Relaxed structures: LaGaO3/AgTa0.5Nb0.5O3 on GdScO3(001)

Each layer is strained to the substrate's lattice, and an alloy is one ordered cell. In a superlattice, the layers' middles were held while the interfaces relaxed.

Bulk AgTa0.5Nb0.5O3, strained in its (001) plane, started from a⁻a⁻c⁺ tilts (AgTa0.5Nb0.5O3), relaxed in r2SCAN:
{"group": "P2_1/c", "cell": {"a": 5.601, "b": 5.601, "c": 9.608, "beta": 125.65}, "sites": [["Ag", "4e", 0.2523, 0.0046, 0.7499], ["Nb", "2a", 0, 0, 0], ["O", "4e", 0.1843, 0.005, 0.2501], ["O", "4e", 0.2678, 0.7346, 0.033], ["O", "4e", 0.2989, 0.235, 0.0331], ["Ta", "2d", 0.5, 0, 0.5]]}

Bulk AgTa0.5Nb0.5O3, strained in its (001) plane, started from a⁻a⁻c⁻ tilts (AgTa0.5Nb0.5O3), relaxed in r2SCAN:
{"group": "P-1", "cell": {"a": 5.534, "b": 5.535, "c": 5.594, "alpha": 90.75, "beta": 119.56, "gamma": 119.21}, "sites": [["Ag", "2i", 0.4992, 0.2492, 0.7502], ["Nb", "1g", 0, 0.5, 0.5], ["O", "2i", 0.0432, 0.2401, 0.7409], ["O", "2i", 0.0624, 0.3124, 0.25], ["O", "2i", 0.4997, 0.1971, 0.2404], ["Ta", "1a", 0, 0, 0]]}

A superlattice of the two layers (11 Ag, 13 Ga, 13 La, 5 Nb, 72 O and 6 Ta atoms), relaxed in r2SCAN:
120
Lattice="5.601 0 0 0 5.601 0 0.0058 0.3236 46.4356" pbc="T T T"
Ta 5.585 0.006 0.135
Ga 2.791 2.827 0.067
O 4.109 1.278 0.157
O 4.328 4.09 0.163
Ag 2.871 0.086 1.947
Ag 0.03 2.827 1.911
O 0.411 0.037 1.991
O 2.429 2.81 1.954
O 4.366 1.606 3.658
O 4.071 4.42 3.654
Ta 2.938 2.881 3.822
Nb 0.15 0.05 3.999
O 1.55 1.326 4.181
O 1.265 4.118 4.168
Ag 2.818 0.101 5.887
O 5.228 0.096 5.877
O 3.136 2.894 5.862
Ag 5.601 2.872 5.864
O 1.28 1.635 7.573
O 1.521 4.438 7.573
Ta 0.002 0.118 7.817
Nb 2.803 2.918 7.817
O 4.084 1.398 8.06
O 4.325 4.201 8.06
O 0.352 0.147 9.77
Ag 2.808 0.147 9.77
O 2.453 2.948 9.771
Ag 5.599 2.948 9.772
O 4.322 1.696 11.482
O 4.082 4.494 11.481
Nb 0.003 0.177 11.725
Ta 2.804 2.977 11.725
O 1.526 1.46 11.968
O 1.285 4.258 11.968
Ag 2.799 0.206 13.68
O 5.255 0.206 13.679
Ag 0.009 3.006 13.678
O 3.154 3.006 13.679
O 1.26 1.778 15.413
O 1.541 4.58 15.366
Ta 5.583 0.373 15.63
Nb 2.821 3.189 15.625
O 4.055 1.497 15.895
O 4.361 4.294 15.864
O 0.348 0.199 17.578
Ag 2.782 0.284 17.551
Ag 0.051 3.086 17.577
O 2.455 3.131 17.586
O 4.419 1.893 19.244
O 3.997 4.739 19.394
Nb 0.02 0.181 19.549
Ta 2.87 2.98 19.532
O 1.658 1.497 19.771
O 1.309 4.39 19.858
O 5.297 0.414 21.439
O 3.166 3.091 21.447
Ag 0.023 3.011 21.731
La 2.801 5.747 21.701
O 1.346 4.409 23.156
O 1.582 1.51 23.251
Ga 0.017 0.285 23.434
Ga 2.805 3.044 23.429
O 4.091 4.606 23.647
O 4.252 1.72 23.731
O 0.378 0.282 25.348
La 5.592 3.083 25.275
O 2.421 3.159 25.343
La 2.805 0.266 25.368
O 4.074 1.581 26.975
O 4.361 4.363 26.972
Ga 5.599 0.333 27.254
Ga 2.818 3.135 27.254
O 1.267 1.867 27.518
O 1.563 4.676 27.551
La 0.038 3.261 29.15
O 5.204 0.258 29.173
La 2.778 0.465 29.174
O 3.212 3.051 29.175
O 1.273 1.861 30.793
O 1.539 4.662 30.793
Ga 0.006 0.324 31.088
Ga 2.806 3.124 31.088
O 4.074 1.586 31.383
O 4.34 4.387 31.383
O 0.414 0.391 33.006
La 5.577 2.988 33.006
O 2.398 3.191 33.006
La 2.836 5.788 33.006
O 4.074 1.586 34.63
O 4.34 4.387 34.63
Ga 0.006 0.324 34.925
Ga 2.806 3.124 34.925
O 1.273 1.861 35.219
O 1.539 4.662 35.219
O 5.199 0.256 36.843
La 2.777 0.46 36.843
O 3.215 3.057 36.843
La 0.036 3.261 36.843
O 1.269 1.864 38.474
O 1.542 4.663 38.474
Ga 5.605 0.321 38.757
Ga 2.806 3.122 38.761
O 4.07 1.581 39.061
O 4.34 4.382 39.061
O 0.408 0.384 40.674
La 5.578 2.983 40.678
O 2.402 3.186 40.684
La 2.834 5.783 40.678
O 4.075 1.579 42.323
O 4.337 4.382 42.322
Ga 0.011 0.309 42.582
Ga 2.795 3.115 42.607
O 1.275 1.842 42.882
O 1.528 4.65 42.883
La 2.787 0.433 44.506
O 3.183 3.065 44.528
La 5.605 3.214 44.508
O 5.238 5.876 44.511
O 1.316 1.766 46.077
O 1.459 4.601 46.074
